Relaxed structures from a DFT study of an O vacancy near the interface of nitrided SiO2 on the polar faces of 4H-SiC

They can include metastable forms and reference structures, such as a clean host or a free molecule. Learned potentials proposed many of the starting structures, and made any amorphous part.

A periodic cell (C83H3N13O61Si122, charge -2), relaxed in r2SCAN:
282
Lattice="11.0972 0 0 -0.4268 11.089 0 -0.4669 -0.38 26.8402" pbc="T T T"
C 7.98 0.689 0.542
C 2.014 2.053 0.714
C 3.28 7.281 0.698
C 0.2 7.94 0.688
C 10.117 2.937 0.797
C 6.33 6.515 0.765
N 4.996 1.378 0.918
C 1.207 5.049 0.863
N 8.363 8.785 0.889
N 5.392 9.558 0.859
N 2.441 10.243 0.94
N 10.534 10.964 0.901
N 7.08 3.602 0.966
N 4.183 4.282 0.975
N 9.243 5.818 1.003
Si 9.716 1.138 1.313
Si 5.016 7.852 1.286
Si 1.988 8.542 1.337
Si 10.037 9.281 1.3
Si 7.086 10.009 1.259
Si 1.567 0.318 1.371
Si 6.679 1.89 1.361
Si 3.748 2.581 1.366
Si 0.75 3.327 1.425
Si 8.766 4.122 1.441
Si 5.835 4.774 1.441
Si 2.932 5.513 1.433
Si 8.043 7.074 1.411
Si 4.137 10.756 1.372
Si -0.164 6.241 1.474
C 9.674 1.127 3.216
C 6.702 1.855 3.248
C 4.985 7.771 3.203
C 1.985 8.494 3.233
C 10.12 9.23 3.209
C 7.123 10.027 3.188
C 1.573 0.376 3.253
C 3.705 2.587 3.259
C 0.738 3.328 3.294
C 8.825 4.083 3.305
C 5.85 4.825 3.304
C 2.873 5.561 3.298
C -0.127 6.284 3.323
C 7.97 7.052 3.281
C 4.138 10.729 3.256
Si 8.837 10.479 3.849
Si 6.271 0.138 3.871
Si 3.283 0.864 3.889
Si 0.294 1.593 3.885
Si 8.401 2.349 3.88
Si 5.421 3.087 3.901
Si 2.45 3.824 3.914
Si 10.538 4.56 3.92
Si 7.554 5.324 3.921
Si 4.578 6.057 3.906
Si 1.583 6.783 3.901
Si 9.681 7.533 3.905
Si 6.699 8.293 3.861
Si 3.702 9.006 3.862
Si 0.716 9.738 3.874
C 6.28 0.132 5.782
C 3.293 0.87 5.79
C 0.303 1.604 5.78
C 8.416 2.345 5.784
C 5.434 3.089 5.793
C 2.45 3.83 5.8
C 10.552 4.563 5.803
C 7.559 5.319 5.806
C 4.581 6.059 5.797
C 1.59 6.785 5.799
C 9.69 7.532 5.796
C 6.697 8.277 5.771
C 3.714 8.998 5.776
C 0.729 9.731 5.776
C 8.84 10.476 5.757
Si 1.583 0.367 6.399
Si 9.694 1.105 6.394
Si 6.71 1.855 6.413
Si 3.729 2.597 6.414
Si 0.738 3.33 6.406
Si 8.835 4.078 6.406
Si 5.852 4.82 6.422
Si 2.878 5.558 6.417
Si -0.127 6.298 6.41
Si 7.98 7.046 6.418
Si 4.998 7.78 6.416
Si 2.009 8.509 6.418
Si 10.118 9.255 6.41
Si 7.133 9.993 6.403
Si 4.144 10.725 6.41
C 1.584 0.367 8.285
C 9.69 1.104 8.28
C 6.706 1.862 8.309
C 3.732 2.604 8.299
C 0.738 3.337 8.293
C 8.829 4.086 8.284
C 5.849 4.821 8.316
C 2.878 5.562 8.303
C -0.132 6.306 8.292
C 7.98 7.044 8.316
C 4.994 7.777 8.315
C 2.006 8.511 8.321
C 10.119 9.26 8.309
C 7.128 9.993 8.305
C 4.141 10.726 8.313
Si -0.116 -0.105 8.938
Si 7.985 0.627 8.937
Si 4.998 1.365 8.943
Si 2.032 2.083 8.897
Si 10.099 2.838 8.874
Si 7.131 3.592 8.938
Si 1.164 5.092 8.901
Si 9.268 5.805 8.934
Si 6.273 6.547 8.949
Si 8.412 8.771 8.942
Si 4.147 4.328 8.957
Si 3.289 7.282 8.961
Si 0.292 8.023 8.951
Si 5.42 9.497 8.951
Si 2.43 10.235 8.955
C 10.094 2.841 10.727
C -0.108 -0.091 10.848
C 7.988 0.633 10.835
C 4.994 1.369 10.84
C 2.042 2.079 10.763
C 7.137 3.6 10.834
C 1.164 5.107 10.769
C 9.27 5.804 10.838
C 8.413 8.781 10.843
C 4.151 4.333 10.876
C 6.276 6.549 10.851
C 3.281 7.276 10.867
C 0.278 8.025 10.857
C 5.412 9.489 10.856
C 2.422 10.232 10.867
Si 0.733 3.339 11.185
Si 9.707 1.152 11.443
Si 6.702 1.873 11.446
Si 8.868 4.061 11.44
Si 7.992 7.048 11.45
Si 1.598 0.405 11.514
Si 3.702 2.6 11.478
Si 5.874 4.826 11.495
Si 2.841 5.549 11.504
Si -0.118 6.283 11.492
Si 4.983 7.757 11.499
Si 1.982 8.499 11.49
Si 10.121 9.285 11.477
Si 7.117 10.003 11.46
Si 4.136 10.73 11.472
C 0.741 3.328 12.918
C 9.724 1.173 13.342
C 6.682 1.884 13.32
C 8.002 7.059 13.325
C 3.691 2.616 13.39
C 8.908 4.043 13.35
C 5.924 4.837 13.429
C 2.828 5.512 13.442
C -0.133 6.261 13.441
C 4.971 7.723 13.427
C 1.962 8.495 13.38
C 10.116 9.321 13.392
C 7.114 10.009 13.353
C 4.138 10.709 13.37
C 1.598 0.428 13.502
Si 0.352 1.833 13.943
Si 8.408 2.358 13.918
Si 2.223 3.75 13.932
Si -0.383 4.396 13.916
Si 3.68 8.98 13.936
Si 6.256 0.158 13.951
Si 3.338 0.891 14.01
Si 5.425 3.129 13.998
Si 7.707 5.328 13.959
Si 9.68 7.595 13.96
Si 6.7 8.263 13.984
Si 8.81 10.559 13.95
Si 4.555 5.968 14.068
Si 1.557 6.74 14.073
Si 0.719 9.763 14.076
C 0.721 3.325 15.242
H 6.712 8.255 15.467
O 3.643 0.967 15.649
O 8.389 2.196 15.569
O 8.147 5.409 15.563
O 3.476 8.907 15.562
O 8.557 10.739 15.593
N 6.307 0.407 15.704
O 4.551 5.692 15.72
N 9.53 7.797 15.68
N 5.383 3.103 15.767
N 0.74 9.462 15.835
N 1.567 6.799 15.861
Si 7.929 0.76 16.194
Si 5.064 1.463 16.298
H 0.71 3.302 16.335
Si 2.107 8.425 16.294
Si 9.192 6.286 16.465
Si 5.023 4.498 16.733
Si -0.625 8.821 16.702
Si 0.443 6.257 17.122
O 6.166 5.174 17.683
O 0.026 7.739 17.747
O 7.934 0.88 17.779
O 8.351 6.675 17.783
O 2.588 8.436 17.817
O 9.72 9.715 17.833
O 4.929 1.515 17.923
O 3.948 3.941 17.863
Si 6.95 6.328 18.492
O 1.012 5.627 18.564
O 6.072 7.691 18.642
O 0.351 0.614 18.802
Si 4.029 2.59 18.766
O 2.554 1.974 18.995
Si 10.03 10.479 19.216
Si 7.647 0.402 19.282
O 6.078 10.331 19.334
Si 2.503 8.823 19.359
O 2.14 10.401 19.452
Si 1.767 0.716 19.587
Si 5.596 8.812 19.713
O 9.051 -0.165 19.816
O 7.419 5.786 19.938
O 4.004 8.711 19.946
Si 0.646 6.367 20.002
O 7.402 1.749 20.142
O 10.105 6.252 20.147
O 1.463 7.796 20.08
O 4.654 2.818 20.23
O -0.364 9.793 20.548
Si 8.784 5.523 20.77
O 8.93 3.893 20.881
O 6.263 8.417 21.126
O 1.404 0.861 21.174
Si 7.923 2.705 21.356
O 1.157 5.636 21.368
Si 5.135 2.613 21.757
Si 0.209 10.658 21.826
O 6.557 3.377 21.934
O 5.44 1.066 22.149
O 8.536 6.134 22.231
O 7.592 10.407 22.154
O 8.661 1.815 22.491
Si 6.601 9.186 22.494
O 10.518 0.01 22.767
O 3.98 3.109 22.753
O 1.268 9.895 22.784
Si 8.965 0.306 23.007
Si 1.262 5.77 22.977
O 5.287 9.791 23.204
O 2.303 6.918 23.431
Si 5.279 0.221 23.525
O 1.82 4.361 23.512
Si 7.704 6.597 23.515
O 7.312 8.152 23.466
O 6.375 5.689 23.671
O -0.13 6.102 23.719
O 3.716 0.218 23.854
Si 3.163 3.652 24.033
Si 2.031 10.354 24.153
O 8.617 -0.015 24.566
O 4.56 7.304 24.641
O 6.147 0.834 24.761
O 4.174 4.672 24.772
Si 5.269 5.856 24.832
O 8.621 6.522 24.817
Si 2.965 7.51 24.78
O 2.565 9.051 24.913
O 2.62 2.524 25.049
O 1.495 0.128 25.104
Si 10.113 6.033 25.103
O -0.074 2.136 25.192
O 8.265 2.343 25.333
O 9.967 4.447 25.44
Si 7.603 0.84 25.528
Si 1.402 1.643 25.689
Si 9.724 2.893 25.83
O 2.519 6.694 26.11
O -0.294 7.133 26.108
O 6.1 5.88 26.202
H 0.788 4.678 26.613

A periodic cell (C83H3N13O61Si122, charge -1, net moment 1 μB), relaxed in r2SCAN:
282
Lattice="11.0972 0 0 -0.4268 11.089 0 -0.4669 -0.38 26.8402" pbc="T T T"
C 7.981 0.691 0.544
C 2.017 2.053 0.714
C 3.28 7.281 0.697
C 0.201 7.94 0.686
C 10.119 2.935 0.798
C 6.331 6.513 0.763
N 4.998 1.375 0.921
C 1.208 5.05 0.865
N 8.365 8.783 0.89
N 5.395 9.559 0.864
N 2.442 10.243 0.942
N 10.536 10.964 0.901
N 7.083 3.602 0.97
N 4.185 4.28 0.976
N 9.243 5.817 1.006
Si 9.719 1.134 1.312
Si 5.018 7.849 1.284
Si 1.987 8.543 1.335
Si 10.039 9.281 1.298
Si 7.091 10.006 1.258
Si 1.569 0.318 1.368
Si 6.678 1.892 1.357
Si 3.749 2.582 1.364
Si 0.753 3.326 1.425
Si 8.768 4.125 1.438
Si 5.835 4.772 1.44
Si 2.934 5.511 1.431
Si 8.043 7.072 1.409
Si 4.136 10.754 1.369
Si -0.164 6.241 1.471
C 9.676 1.127 3.217
C 6.703 1.853 3.247
C 4.986 7.769 3.202
C 1.986 8.493 3.232
C 10.12 9.231 3.211
C 7.123 10.025 3.188
C 1.573 0.375 3.253
C 3.706 2.586 3.26
C 0.739 3.328 3.294
C 8.825 4.082 3.304
C 5.85 4.824 3.305
C 2.875 5.559 3.298
C -0.126 6.283 3.321
C 7.971 7.052 3.281
C 4.138 10.729 3.254
Si 8.835 10.48 3.848
Si 6.271 0.137 3.874
Si 3.283 0.864 3.89
Si 0.294 1.596 3.885
Si 8.401 2.349 3.884
Si 5.421 3.086 3.9
Si 2.45 3.824 3.914
Si 10.54 4.558 3.921
Si 7.553 5.324 3.921
Si 4.578 6.057 3.906
Si 1.585 6.783 3.904
Si 9.683 7.533 3.905
Si 6.697 8.293 3.861
Si 3.703 9.004 3.863
Si 0.716 9.736 3.873
C 6.277 0.133 5.783
C 3.291 0.87 5.79
C 0.301 1.604 5.78
C 8.413 2.346 5.784
C 5.432 3.089 5.792
C 2.448 3.83 5.8
C 10.549 4.564 5.804
C 7.557 5.32 5.806
C 4.579 6.06 5.797
C 1.588 6.786 5.8
C 9.688 7.532 5.795
C 6.695 8.278 5.772
C 3.711 8.999 5.776
C 0.727 9.732 5.775
C 8.837 10.476 5.757
Si 1.581 0.367 6.398
Si 9.69 1.106 6.393
Si 6.707 1.855 6.414
Si 3.727 2.597 6.413
Si 0.736 3.331 6.407
Si 8.833 4.079 6.405
Si 5.851 4.82 6.421
Si 2.876 5.559 6.416
Si -0.128 6.299 6.409
Si 7.978 7.046 6.417
Si 4.995 7.78 6.417
Si 2.007 8.509 6.419
Si 10.116 9.255 6.41
Si 7.129 9.994 6.404
Si 4.141 10.726 6.411
C 1.584 0.366 8.283
C 9.689 1.103 8.277
C 6.705 1.861 8.309
C 3.732 2.603 8.297
C 0.737 3.336 8.293
C 8.827 4.086 8.283
C 5.848 4.821 8.315
C 2.878 5.561 8.301
C -0.133 6.307 8.29
C 7.979 7.044 8.315
C 4.992 7.777 8.315
C 2.005 8.511 8.322
C 10.118 9.259 8.309
C 7.126 9.993 8.305
C 4.139 10.726 8.313
Si -0.117 -0.106 8.935
Si 7.985 0.627 8.936
Si 4.997 1.365 8.942
Si 2.033 2.081 8.893
Si 10.096 2.837 8.869
Si 7.129 3.592 8.937
Si 1.163 5.093 8.896
Si 9.266 5.805 8.932
Si 6.272 6.546 8.948
Si 8.411 8.771 8.942
Si 5.419 9.495 8.949
Si 4.146 4.327 8.955
Si 3.288 7.28 8.959
Si 0.291 8.022 8.95
Si 2.429 10.235 8.955
C 10.091 2.837 10.722
C -0.108 -0.093 10.844
C 7.987 0.633 10.836
C 4.992 1.367 10.841
C 2.044 2.074 10.758
C 7.136 3.598 10.834
C 1.164 5.107 10.762
C 9.269 5.802 10.837
C 8.413 8.779 10.842
C 4.151 4.332 10.873
C 6.275 6.547 10.85
C 3.279 7.274 10.868
C 0.278 8.021 10.86
C 5.412 9.487 10.854
C 2.422 10.232 10.87
Si 0.733 3.337 11.169
Si 9.709 1.147 11.44
Si 6.7 1.873 11.446
Si 8.866 4.061 11.434
Si 7.99 7.047 11.45
Si 1.593 0.402 11.509
Si 3.704 2.602 11.475
Si 5.874 4.826 11.497
Si 2.843 5.546 11.499
Si -0.123 6.281 11.488
Si 4.984 7.755 11.5
Si 1.982 8.499 11.49
Si 10.119 9.284 11.478
Si 7.118 10.001 11.461
Si 4.138 10.728 11.472
C 0.741 3.33 12.899
C 9.726 1.173 13.34
C 6.683 1.884 13.319
C 8.907 4.042 13.344
C 8.001 7.06 13.324
C 3.691 2.618 13.389
C 5.925 4.839 13.43
C 2.826 5.512 13.44
C -0.135 6.26 13.442
C 4.969 7.724 13.426
C 1.962 8.493 13.377
C 10.115 9.321 13.39
C 7.112 10.009 13.353
C 4.136 10.712 13.368
C 1.595 0.428 13.505
Si 0.353 1.842 13.923
Si 8.408 2.358 13.924
Si 2.218 3.75 13.915
Si -0.383 4.393 13.898
Si 3.679 8.98 13.938
Si 8.807 10.558 13.949
Si 6.256 0.159 13.955
Si 3.337 0.892 14.019
Si 5.427 3.131 14.002
Si 7.71 5.329 13.96
Si 9.678 7.597 13.965
Si 6.699 8.263 13.986
Si 4.554 5.968 14.069
Si 1.556 6.74 14.081
Si 0.719 9.759 14.077
C 0.717 3.33 15.225
H 6.711 8.255 15.468
O 8.393 2.196 15.57
O 8.173 5.406 15.556
O 3.473 8.913 15.561
O 8.561 10.742 15.589
N 6.309 0.409 15.704
O 3.645 0.97 15.65
O 4.542 5.685 15.715
N 9.528 7.804 15.68
N 5.382 3.104 15.766
N 0.741 9.465 15.832
N 1.567 6.802 15.86
Si 7.931 0.759 16.199
Si 5.066 1.465 16.305
H 0.705 3.306 16.317
Si 2.108 8.428 16.3
Si 9.193 6.296 16.474
Si 5.024 4.499 16.737
Si -0.625 8.828 16.704
Si 0.446 6.26 17.128
O 6.172 5.18 17.673
O 0.025 7.743 17.744
O 7.934 0.878 17.781
O 8.344 6.689 17.781
O 2.591 8.43 17.819
O 9.725 9.726 17.831
O 4.932 1.518 17.926
O 3.95 3.942 17.863
Si 6.947 6.332 18.496
O 1.015 5.63 18.564
O 6.063 7.689 18.646
O 0.345 0.624 18.811
Si 4.029 2.592 18.773
O 2.554 1.975 18.994
Si 10.029 10.484 19.221
Si 7.644 0.4 19.288
O 6.073 10.332 19.333
Si 2.5 8.825 19.362
O 2.133 10.401 19.438
Si 1.766 0.718 19.589
Si 5.591 8.814 19.717
O 9.046 -0.172 19.817
O 7.422 5.784 19.935
Si 0.648 6.367 20.006
O 3.999 8.716 19.952
O 7.403 1.748 20.144
O 10.107 6.248 20.145
O 1.459 7.798 20.08
O 4.655 2.821 20.234
O -0.363 9.795 20.549
Si 8.786 5.52 20.769
O 8.932 3.891 20.882
O 6.262 8.418 21.128
O 1.413 0.857 21.179
Si 7.925 2.704 21.358
O 1.161 5.634 21.37
Si 5.138 2.614 21.76
Si 0.212 10.656 21.828
O 6.56 3.377 21.938
O 5.438 1.066 22.152
O 8.538 6.132 22.23
O 7.592 10.408 22.157
O 8.663 1.816 22.495
Si 6.601 9.186 22.495
O 10.521 0.011 22.77
O 3.984 3.111 22.758
O 1.267 9.889 22.789
Si 8.969 0.306 23.005
Si 1.267 5.768 22.978
O 5.288 9.79 23.209
O 2.313 6.912 23.434
Si 5.276 0.219 23.525
O 1.82 4.359 23.519
Si 7.705 6.598 23.512
O 7.313 8.153 23.468
O 6.376 5.69 23.672
O -0.124 6.105 23.72
O 3.715 0.214 23.861
Si 3.167 3.653 24.035
Si 2.031 10.349 24.155
O 8.62 -0.011 24.569
O 4.564 7.306 24.663
O 6.144 0.833 24.765
O 4.174 4.673 24.779
Si 5.272 5.855 24.833
O 8.622 6.521 24.817
Si 2.968 7.509 24.782
O 2.561 9.047 24.922
O 1.496 0.124 25.111
O 2.626 2.524 25.056
Si 10.114 6.035 25.097
O -0.07 2.139 25.199
O 8.262 2.347 25.339
O 9.97 4.451 25.449
Si 7.6 0.843 25.52
Si 1.407 1.642 25.684
Si 9.723 2.895 25.825
O 2.516 6.691 26.115
O -0.294 7.133 26.11
O 6.107 5.87 26.205
H 0.787 4.678 26.615

A periodic cell (C83H3N13O61Si122, charge +2), relaxed in r2SCAN:
282
Lattice="11.0972 0 0 -0.4268 11.089 0 -0.4669 -0.38 26.8402" pbc="T T T"
C 7.979 0.696 0.537
C 2.018 2.053 0.706
C 6.326 6.507 0.746
C 3.271 7.272 0.669
C 0.206 7.933 0.663
C 10.12 2.934 0.788
N 4.998 1.373 0.921
C 1.206 5.048 0.858
N 8.371 8.781 0.886
N 5.399 9.565 0.864
N 2.445 10.249 0.941
N 10.537 10.966 0.895
N 7.085 3.603 0.969
N 4.184 4.276 0.972
N 9.239 5.819 1.006
Si 7.099 10.009 1.238
Si 1.569 0.325 1.347
Si 9.718 1.133 1.292
Si 6.675 1.896 1.336
Si 3.747 2.58 1.348
Si 5.021 7.858 1.268
Si 1.988 8.56 1.321
Si 10.04 9.29 1.28
Si 0.754 3.321 1.412
Si 8.768 4.127 1.418
Si 5.831 4.767 1.427
Si 2.934 5.5 1.417
Si 8.044 7.074 1.394
Si 4.134 10.759 1.35
Si -0.166 6.237 1.453
C 1.574 0.373 3.245
C 9.679 1.127 3.206
C 6.705 1.851 3.237
C 4.984 7.766 3.187
C 1.99 8.489 3.218
C 10.123 9.23 3.202
C 7.123 10.023 3.178
C 4.137 10.729 3.246
C 3.707 2.585 3.254
C 0.739 3.328 3.286
C 8.825 4.082 3.292
C 5.848 4.822 3.299
C 2.875 5.557 3.29
C -0.126 6.281 3.31
C 7.97 7.051 3.275
Si 8.829 10.486 3.835
Si 6.27 0.139 3.871
Si 3.28 0.867 3.886
Si 0.292 1.602 3.876
Si 8.399 2.349 3.88
Si 5.418 3.084 3.892
Si 2.446 3.822 3.905
Si 10.54 4.554 3.912
Si 7.549 5.322 3.913
Si 4.575 6.057 3.897
Si 1.583 6.78 3.9
Si 9.683 7.533 3.897
Si 6.693 8.296 3.852
Si 3.705 9.008 3.859
Si 0.714 9.74 3.866
C 8.833 10.472 5.746
C 6.273 0.132 5.777
C 3.287 0.868 5.785
C 0.297 1.6 5.772
C 8.408 2.344 5.777
C 5.429 3.087 5.785
C 2.445 3.828 5.793
C 10.545 4.562 5.796
C 7.553 5.318 5.798
C 4.577 6.058 5.789
C 1.584 6.785 5.794
C 9.683 7.53 5.787
C 6.689 8.277 5.765
C 3.707 8.998 5.769
C 0.724 9.729 5.768
Si 1.581 0.365 6.394
Si 9.688 1.102 6.387
Si 6.705 1.852 6.412
Si 3.727 2.594 6.409
Si 0.736 3.328 6.401
Si 8.832 4.075 6.401
Si 5.85 4.816 6.417
Si 2.876 5.555 6.412
Si -0.129 6.294 6.405
Si 7.976 7.04 6.413
Si 4.993 7.775 6.415
Si 2.007 8.504 6.42
Si 10.115 9.249 6.406
Si 7.126 9.989 6.401
Si 4.141 10.722 6.41
C 1.581 0.363 8.278
C 9.685 1.1 8.269
C 6.702 1.86 8.305
C 3.731 2.603 8.292
C 0.733 3.334 8.285
C 8.823 4.086 8.276
C 5.845 4.82 8.309
C 2.876 5.559 8.294
C -0.138 6.306 8.284
C 7.976 7.043 8.307
C 4.989 7.775 8.31
C 2.002 8.509 8.32
C 10.115 9.258 8.302
C 7.123 9.992 8.299
C 4.136 10.725 8.31
Si -0.117 -0.111 8.937
Si 7.985 0.623 8.937
Si 4.997 1.36 8.946
Si 2.035 2.076 8.893
Si 10.095 2.832 8.865
Si 7.13 3.588 8.938
Si 1.165 5.091 8.893
Si 9.266 5.8 8.934
Si 8.411 8.765 8.944
Si 4.148 4.324 8.957
Si 6.273 6.541 8.951
Si 3.288 7.275 8.962
Si 0.291 8.017 8.953
Si 5.42 9.489 8.952
Si 2.43 10.231 8.96
C 10.085 2.835 10.713
C -0.11 -0.095 10.84
C 7.984 0.633 10.833
C 4.987 1.367 10.84
C 2.045 2.07 10.756
C 7.134 3.597 10.831
C 1.162 5.11 10.754
C 9.265 5.801 10.833
C 6.273 6.546 10.847
C 8.411 8.779 10.838
C 4.15 4.333 10.869
C 3.277 7.273 10.867
C 0.274 8.019 10.857
C 5.41 9.485 10.851
C 2.419 10.233 10.869
Si 0.723 3.342 11.164
Si 9.703 1.148 11.447
Si 8.858 4.065 11.44
Si 1.583 0.402 11.521
Si 6.693 1.877 11.456
Si 3.7 2.608 11.485
Si 5.869 4.829 11.509
Si 2.838 5.547 11.508
Si -0.132 6.282 11.497
Si 7.984 7.05 11.459
Si 4.979 7.755 11.512
Si 1.974 8.501 11.499
Si 10.112 9.286 11.489
Si 7.112 10.002 11.472
Si 4.132 10.73 11.482
C 0.743 3.325 12.889
C 9.726 1.171 13.339
C 6.683 1.884 13.319
C 8.909 4.036 13.339
C 8.001 7.059 13.324
C 3.691 2.619 13.389
C 5.928 4.838 13.43
C 2.824 5.51 13.438
C -0.136 6.254 13.44
C 4.968 7.724 13.426
C 1.96 8.489 13.373
C 10.114 9.321 13.389
C 7.108 10.008 13.353
C 4.134 10.713 13.368
C 1.592 0.426 13.504
Si 0.348 1.847 13.922
Si 8.403 2.358 13.939
Si 2.208 3.751 13.918
Si -0.385 4.391 13.902
Si 3.673 8.982 13.95
Si 6.252 0.162 13.973
Si 3.334 0.895 14.037
Si 5.426 3.135 14.022
Si 7.712 5.331 13.974
Si 9.673 7.6 13.982
Si 6.695 8.264 14
Si 8.801 10.557 13.961
Si 4.551 5.968 14.085
Si 1.551 6.743 14.102
Si 0.715 9.755 14.093
C 0.71 3.33 15.219
H 6.706 8.255 15.479
O 8.395 2.195 15.574
O 8.197 5.402 15.551
O 3.467 8.918 15.562
O 8.558 10.746 15.589
N 6.307 0.415 15.708
O 3.645 0.974 15.654
O 4.533 5.678 15.714
N 9.527 7.807 15.684
N 5.381 3.107 15.771
N 0.739 9.464 15.831
N 1.57 6.805 15.861
Si 7.93 0.76 16.222
Si 5.065 1.469 16.326
H 0.696 3.305 16.31
Si 2.108 8.432 16.322
Si 9.198 6.299 16.494
Si -0.63 8.837 16.718
Si 5.025 4.504 16.759
Si 0.451 6.262 17.145
O 6.18 5.19 17.666
O 0.031 7.749 17.741
O 7.927 0.882 17.794
O 8.341 6.697 17.783
O 2.598 8.428 17.829
O 9.721 9.736 17.831
O 4.931 1.525 17.937
O 3.947 3.942 17.866
Si 6.946 6.339 18.512
O 1.024 5.63 18.563
O 6.062 7.692 18.65
O 0.349 0.624 18.815
Si 4.026 2.598 18.792
O 2.555 1.976 19.003
Si 10.031 10.489 19.23
Si 7.641 0.401 19.308
O 6.071 10.334 19.341
Si 2.505 8.826 19.378
O 2.135 10.4 19.437
Si 1.769 0.717 19.598
Si 5.591 8.815 19.727
O 9.047 -0.172 19.825
O 7.431 5.785 19.942
Si 0.658 6.361 20.014
O 4.001 8.713 19.967
O 10.119 6.243 20.147
O 1.461 7.793 20.084
O 7.404 1.75 20.159
O 4.662 2.838 20.242
O -0.362 9.788 20.551
Si 8.796 5.519 20.774
O 8.941 3.894 20.892
O 6.268 8.415 21.135
O 1.419 0.847 21.189
Si 7.935 2.708 21.368
O 1.181 5.619 21.369
Si 5.148 2.62 21.765
Si 0.214 10.645 21.829
O 6.57 3.375 21.958
O 5.427 1.066 22.152
O 8.555 6.138 22.237
O 7.585 10.418 22.164
O 8.676 1.821 22.508
Si 6.601 9.19 22.497
O 10.529 -0.001 22.78
O 3.997 3.12 22.77
O 1.267 9.873 22.796
Si 8.979 0.306 22.998
Si 1.289 5.76 22.97
O 5.285 9.786 23.219
O 2.347 6.899 23.429
Si 5.268 0.215 23.518
O 1.823 4.358 23.545
Si 7.714 6.614 23.505
O 7.315 8.164 23.481
O 6.385 5.701 23.676
O -0.097 6.12 23.719
O 3.712 0.205 23.881
Si 3.179 3.655 24.039
Si 2.026 10.339 24.154
O 8.632 0.001 24.573
O 4.573 7.311 24.728
O 6.133 0.836 24.768
O 4.178 4.679 24.802
Si 5.282 5.852 24.829
O 8.63 6.535 24.821
Si 2.975 7.513 24.771
O 2.542 9.038 24.946
O 1.494 0.115 25.124
O 2.643 2.527 25.073
Si 10.122 6.04 25.069
O -0.065 2.149 25.2
O 8.252 2.363 25.346
Si 7.595 0.853 25.488
O 9.979 4.465 25.462
Si 1.414 1.641 25.66
Si 9.722 2.903 25.8
O 2.506 6.684 26.118
O -0.283 7.144 26.108
O 6.126 5.855 26.211
H 0.785 4.671 26.607
